Relaxed structures: I4/mcm CoSn2(101) on Pm-3m TiRe(100)

3 cells of CoSn2(101) on 8 of TiRe(100), with [010] along [010]; the film is strained by −0.5% and −1.5% in the plane and +1.0% along its normal. The learned potential PET-MAD placed the film on the substrate, for up to three pairs of terminations. DFT then relaxed up to 6 Å on each side of the interface, with the rest of the substrate held and the rest of the film rigid, and the same atoms of each slab alone.

The interface (18 Co, 32 Re, 36 Sn and 32 Ti atoms), relaxed in r2SCAN+rVV10:
118
Lattice="-6.1938 0 0 -3.0969 -12.3876 0 0 0 38.4" pbc="T T F"
Ti -6.191 -9.29 7.51
Ti -3.094 -9.29 7.51
Ti -6.191 -6.193 7.51
Ti -3.094 -6.193 7.51
Ti -6.191 -3.096 7.51
Ti -3.094 -3.096 7.51
Ti -6.191 0.001 7.51
Ti -3.094 0.001 7.51
Re -7.742 -10.839 8.873
Re -4.645 -10.839 8.873
Re -7.742 -7.742 8.873
Re -4.645 -7.742 8.873
Re -4.645 -4.646 8.873
Re -1.548 -4.646 8.873
Re -4.645 -1.549 8.873
Re -1.548 -1.549 8.873
Ti -9.289 -12.384 10.514
Ti -6.192 -12.384 10.514
Ti -6.192 -9.287 10.514
Ti -3.095 -9.287 10.514
Ti -6.192 -6.19 10.514
Ti -3.095 -6.19 10.514
Ti -6.192 -3.093 10.514
Ti -3.095 -3.093 10.514
Re -7.742 -10.839 12.04
Re -4.645 -10.839 12.04
Re -7.742 -7.742 12.04
Re -4.645 -7.742 12.04
Re -4.645 -4.645 12.04
Re -1.548 -4.645 12.04
Re -4.645 -1.548 12.04
Re -1.548 -1.548 12.04
Ti -6.183 -9.279 13.524
Ti -3.087 -9.296 13.53
Ti -6.195 -6.165 13.604
Ti -3.098 -6.167 13.604
Ti -6.197 -3.101 13.631
Ti -3.101 -3.103 13.63
Ti -6.181 -0.032 13.596
Ti -3.089 -0.03 13.586
Re -7.707 -10.873 15.083
Re -4.623 -10.874 15.078
Re -7.748 -7.714 15.096
Re -4.624 -7.71 15.098
Re -4.663 -4.645 15.212
Re -1.556 -4.635 15.217
Re -4.643 -1.565 15.196
Re -1.541 -1.553 15.192
Ti -3.06 -9.356 16.45
Ti -6.161 -9.266 16.428
Ti -6.164 -12.385 16.655
Ti -9.255 -12.329 16.746
Ti -6.213 -6.242 16.731
Ti -3.112 -6.199 16.739
Ti -6.227 -3.086 16.784
Ti -3.12 -3.092 16.778
Re -4.76 -10.568 18.171
Re -7.916 -8.113 18.154
Re -4.461 -8.05 18.15
Re -4.622 -1.433 18.23
Re -7.391 -10.536 18.266
Re -4.758 -4.753 18.335
Re -1.53 -4.703 18.286
Re -1.585 -1.303 18.296
Sn -9.136 -11.873 19.841
Sn -6.163 -6.99 19.868
Sn -3.061 -3.123 19.899
Sn -3.045 -6.427 20.043
Sn -6.138 -2.752 19.972
Co -3.508 -9.243 20.169
Co -3.641 -0.648 20.319
Co -7.062 -4.889 20.619
Sn -5.788 -10.668 20.693
Sn -7.848 -9.052 21.904
Sn -4.819 -4.926 21.982
Sn -1.646 -0.912 21.967
Co -3.7 -10.873 22.338
Co -6.711 -6.745 22.443
Co -3.712 -2.543 22.371
Sn -4.716 -8.366 22.528
Sn -4.765 -0.126 22.617
Sn -1.742 -4.227 22.795
Sn -2.672 -6.824 24.047
Sn -5.759 -10.901 24.057
Sn -5.786 -2.649 24.057
Co -6.808 -8.473 24.424
Co -3.737 -4.33 24.425
Co -0.615 -0.2 24.399
Sn -2.659 -10.129 24.686
Sn -2.686 -1.851 24.748
Sn -5.759 -6.022 24.751
Sn -4.755 -8.56 26.137
Sn -1.659 -4.431 26.137
Sn -4.755 -0.302 26.137
Co -6.816 -10.202 26.442
Co -3.719 -6.073 26.442
Co -0.622 -1.944 26.442
Sn -4.743 -11.873 26.838
Sn -7.84 -7.744 26.838
Sn -4.743 -3.615 26.838
Sn -2.667 -10.297 28.159
Sn -5.763 -6.167 28.159
Sn -2.667 -2.038 28.159
Co -6.829 -11.955 28.449
Co -3.732 -7.826 28.449
Co -6.829 -3.697 28.449
Sn -5.851 -9.532 28.926
Sn -2.754 -5.402 28.926
Sn -5.851 -1.273 28.926
Sn -4.933 -11.981 30.445
Co -3.658 -9.633 30.374
Sn -8.03 -7.851 30.445
Co -6.755 -5.503 30.374
Sn -4.933 -3.722 30.445
Co -3.658 -1.374 30.374
Sn -8.107 -11.533 30.946
Sn -5.01 -7.404 30.946
Sn -1.913 -3.275 30.946

The strained slab of I4/mcm CoSn2(101) alone (18 Co and 36 Sn atoms), relaxed in r2SCAN+rVV10:
54
Lattice="-6.1938 0 0 -3.0969 -12.3876 0 0 0 25.6" pbc="T T F"
Sn -8.614 -11.281 7.274
Sn -5.517 -7.152 7.274
Sn -2.42 -3.023 7.274
Sn -5.576 -10.793 7.792
Co -3.725 -9.027 7.821
Sn -2.48 -6.664 7.792
Co -6.823 -4.898 7.821
Sn -5.577 -2.534 7.792
Co -3.726 -0.769 7.821
Sn -7.756 -9.142 9.267
Sn -4.66 -5.013 9.267
Sn -1.563 -0.884 9.267
Co -3.674 -10.857 9.772
Co -6.771 -6.728 9.772
Co -3.674 -2.599 9.772
Sn -4.727 -8.389 10.042
Sn -1.631 -4.259 10.042
Sn -4.728 -0.13 10.042
Sn -5.746 -10.945 11.407
Sn -2.649 -6.816 11.407
Sn -5.746 -2.687 11.407
Co -6.768 -8.473 11.768
Co -3.671 -4.344 11.768
Co -0.574 -0.215 11.768
Sn -2.626 -10.128 12.075
Sn -5.722 -5.999 12.075
Sn -2.626 -1.869 12.075
Sn -4.709 -8.565 13.495
Sn -1.612 -4.436 13.495
Sn -4.709 -0.307 13.495
Co -6.769 -10.208 13.801
Co -3.672 -6.079 13.801
Co -0.576 -1.949 13.801
Sn -4.696 -11.879 14.196
Sn -7.793 -7.75 14.196
Sn -4.696 -3.62 14.196
Sn -2.62 -10.302 15.517
Sn -5.717 -6.173 15.517
Sn -2.62 -2.043 15.517
Co -6.783 -11.961 15.807
Co -3.686 -7.831 15.807
Co -6.782 -3.702 15.807
Sn -5.804 -9.537 16.285
Sn -2.707 -5.408 16.285
Sn -5.804 -1.278 16.285
Co -3.612 -9.638 17.732
Co -6.709 -5.508 17.732
Co -3.612 -1.379 17.732
Sn -4.886 -11.986 17.804
Sn -7.983 -7.857 17.804
Sn -4.886 -3.727 17.804
Sn -8.06 -11.539 18.305
Sn -4.963 -7.409 18.305
Sn -1.866 -3.28 18.305

The interface (18 Co, 32 Re, 36 Sn and 32 Ti atoms), relaxed in r2SCAN+rVV10:
118
Lattice="-6.1938 0 0 -3.0969 -12.3876 0 0 0 38.4" pbc="T T F"
Re -7.739 -10.835 7.495
Re -4.642 -10.835 7.495
Re -7.739 -7.739 7.495
Re -4.642 -7.739 7.495
Re -4.642 -4.642 7.495
Re -1.545 -4.642 7.495
Re -4.642 -1.545 7.495
Re -1.545 -1.545 7.495
Ti -6.193 -12.385 8.866
Ti -3.096 -12.385 8.866
Ti -6.193 -9.288 8.866
Ti -3.096 -9.288 8.866
Ti -6.193 -6.191 8.866
Ti -3.096 -6.191 8.866
Ti -6.193 -3.094 8.866
Ti -3.096 -3.094 8.866
Re -7.743 -10.837 10.407
Re -4.646 -10.837 10.407
Re -7.743 -7.74 10.407
Re -4.646 -7.74 10.407
Re -4.646 -4.644 10.407
Re -1.55 -4.644 10.407
Re -4.646 -1.547 10.407
Re -1.55 -1.547 10.407
Ti -6.195 -12.386 11.961
Ti -3.098 -12.386 11.961
Ti -6.195 -9.289 11.961
Ti -3.098 -9.289 11.961
Ti -6.195 -6.192 11.961
Ti -3.098 -6.192 11.961
Ti -6.195 -3.095 11.961
Ti -3.098 -3.095 11.961
Re -7.73 -10.841 13.509
Re -4.636 -10.843 13.508
Re -7.733 -7.745 13.472
Re -4.636 -7.748 13.482
Re -4.631 -4.633 13.469
Re -1.537 -4.639 13.472
Re -4.631 -1.535 13.501
Re -1.534 -1.531 13.497
Ti -3.078 -9.302 15.042
Ti -6.164 -6.182 14.997
Ti -3.084 -6.194 15.004
Ti -6.152 -3.069 15.027
Ti -3.07 -3.072 15.031
Ti -9.266 -12.373 15.079
Ti -6.163 -12.372 15.085
Ti -6.172 -9.302 15.052
Re -7.706 -7.704 16.548
Re -1.512 -4.638 16.54
Re -4.627 -7.701 16.592
Re -4.599 -4.655 16.564
Re -7.703 -10.825 16.7
Re -4.612 -10.801 16.697
Re -1.496 -1.557 16.654
Re -4.596 -1.549 16.667
Ti -3.011 -9.127 18.032
Ti -6.226 -6.078 18.025
Ti -6.195 -9.094 18.057
Ti -3.001 -6.146 18.062
Ti -6.068 -3.207 18.065
Ti -3.055 -3.242 18.053
Ti -6.175 -0.029 18.074
Ti -2.998 -0.027 18.125
Co -4.518 -4.638 19.475
Sn -7.689 -10.741 19.924
Sn -4.749 -7.297 19.975
Sn -1.399 -2.008 20.021
Sn -4.453 -10.447 20.082
Sn -4.56 -1.857 20.212
Co -2.585 -8.477 20.484
Sn -1.555 -5.813 20.492
Co -2.782 -0.028 20.634
Sn -3.769 -4.304 21.977
Sn -6.863 -8.354 22.107
Sn -0.706 -0.105 22.22
Co -5.82 -5.939 22.34
Co -2.698 -10.14 22.452
Co -2.736 -1.914 22.454
Sn -3.732 -7.68 22.74
Sn -6.931 -3.574 22.725
Sn -6.899 -11.79 22.827
Sn -4.78 -10.193 24.146
Sn -1.683 -6.078 24.147
Sn -4.787 -1.999 24.117
Co -8.902 -11.899 24.518
Co -5.801 -7.738 24.453
Co -2.733 -3.654 24.493
Sn -7.872 -9.429 24.841
Sn -4.78 -5.293 24.784
Sn -1.697 -1.211 24.86
Sn -6.855 -11.995 26.226
Sn -3.758 -7.866 26.226
Sn -6.855 -3.737 26.226
Co -5.819 -9.508 26.532
Co -2.722 -5.379 26.532
Co -5.819 -1.25 26.532
Sn -3.746 -11.179 26.927
Sn -6.843 -7.05 26.927
Sn -3.746 -2.921 26.927
Sn -7.863 -9.602 28.248
Sn -4.766 -5.473 28.248
Sn -1.67 -1.344 28.248
Co -5.832 -11.261 28.538
Co -2.735 -7.132 28.538
Co -5.832 -3.003 28.538
Sn -4.854 -8.837 29.015
Sn -1.757 -4.708 29.015
Sn -4.854 -0.579 29.015
Sn -3.936 -11.286 30.535
Co -2.661 -8.938 30.463
Sn -7.033 -7.157 30.535
Co -5.758 -4.809 30.463
Sn -3.936 -3.028 30.535
Co -2.661 -0.68 30.463
Sn -7.11 -10.839 31.035
Sn -4.013 -6.71 31.035
Sn -0.916 -2.581 31.035
